Relaxed structures: Ag2FeGeSe4

One point defect at a time was put into Ag2FeGeSe4: Se vacancy (site 3 of 3); Ge interstitial. The perfect cell has 32 atoms. Its lattice was held, and the atoms relaxed.

Ag2FeGeSe4 (Pmn21), spin-polarized, relaxed in PBEsol:
{"group": "Pmn2_1", "cell": {"a": 7.881, "b": 7.185, "c": 6.704}, "sites": [["Ag", "4b", 0.2406, 0.1808, 0.0021], ["Fe", "2a", 0, 0.3395, 0.5301], ["Ge", "2a", 0, 0.6651, 0.0171], ["Se", "2a", 0, 0.3633, 0.1779], ["Se", "2a", 0, 0.6428, 0.6554], ["Se", "4b", 0.2458, 0.1661, 0.619]]}

A neutral Se vacancy (site 3 of 3) in Ag2FeGeSe4 (Pmn21), 32-atom cell, spin-polarized, relaxed in PBEsol:
31
Lattice="0 -7.1851 6.7036 0 -7.1851 -6.7036 7.8807 0 -6.7036" pbc="T T T"
Ag 5.928 -5.841 -9.931
Se 6.011 -8.41 -9.254
Ag 5.994 -8.446 -6.664
Fe 3.922 -4.659 -6.543
Se 2.044 -6.085 -6.044
Se 5.893 -13.098 -5.853
Se 5.867 -5.911 -5.882
Se 3.859 -9.675 -5.725
Se 3.908 -2.54 -5.476
Ag 2.128 -5.91 -3.451
Fe 0.032 -9.669 -3.266
Ge 3.933 -9.593 -3.261
Ag 5.906 -5.733 -3.287
Ge 3.695 -2.15 -2.974
Se 1.929 -8.381 -2.518
Se 5.932 -8.299 -2.515
Se 0.209 -11.865 -2.343
Se 0.135 -4.509 -2.295
Se 3.864 -11.78 -2.232
Se 3.919 -4.51 -2.129
Ag 1.885 -1.448 -0.9
Ge 0.062 -11.929 0.121
Ag 5.887 -8.451 0.099
Ag 1.98 -8.407 0.077
Ge 0.039 -4.747 0.158
Fe 3.903 -4.728 0.236
Se 0.151 -2.487 1.024
Se 1.983 -5.968 1.064
Se 0.021 -9.728 1.284
Ag 1.583 -7.101 3.537
Fe 0.03 -9.483 3.642

A neutral Ge interstitial in Ag2FeGeSe4 (Pmn21), 32-atom cell, spin-polarized, relaxed in PBEsol:
33
Lattice="0 -7.1851 6.7036 0 -7.1851 -6.7036 7.8807 0 -6.7036" pbc="T T T"
Ag 5.888 -5.884 -10.095
Se 5.977 -8.36 -9.247
Ag 6.296 -8.331 -6.672
Ag 1.979 -8.597 -6.621
Fe 3.838 -4.659 -6.569
Se 5.734 -5.873 -5.963
Se 5.805 -13.268 -5.942
Se 2.076 -6.083 -5.942
Se 4.135 -9.672 -5.727
Ag 1.993 -5.884 -3.391
Ag 5.812 -5.87 -3.35
Ge 3.898 -9.599 -3.292
Ge 3.983 -2.414 -3.292
Fe 0 -9.626 -3.122
Se 1.904 -8.36 -2.544
Se 5.899 -8.39 -2.492
Se 1.982 -1.205 -2.492
Se 0 -11.818 -2.286
Se 0 -4.613 -2.298
Se 3.975 -11.772 -2.209
Se 3.906 -4.586 -2.209
Ag 1.585 -8.331 0.032
Ge 0 -12.154 0.126
Ag 5.901 -8.597 0.083
Ge 0 -4.756 0.127
Fe 4.043 -4.659 0.135
Se 2.146 -5.873 0.741
Se 3.746 -9.672 0.977
Se 0 -2.589 1.207
Se 0 -9.978 1.255
Ge 0 -7.426 2.442
Ag 2.068 -5.87 3.354
Fe 0 -9.593 3.605
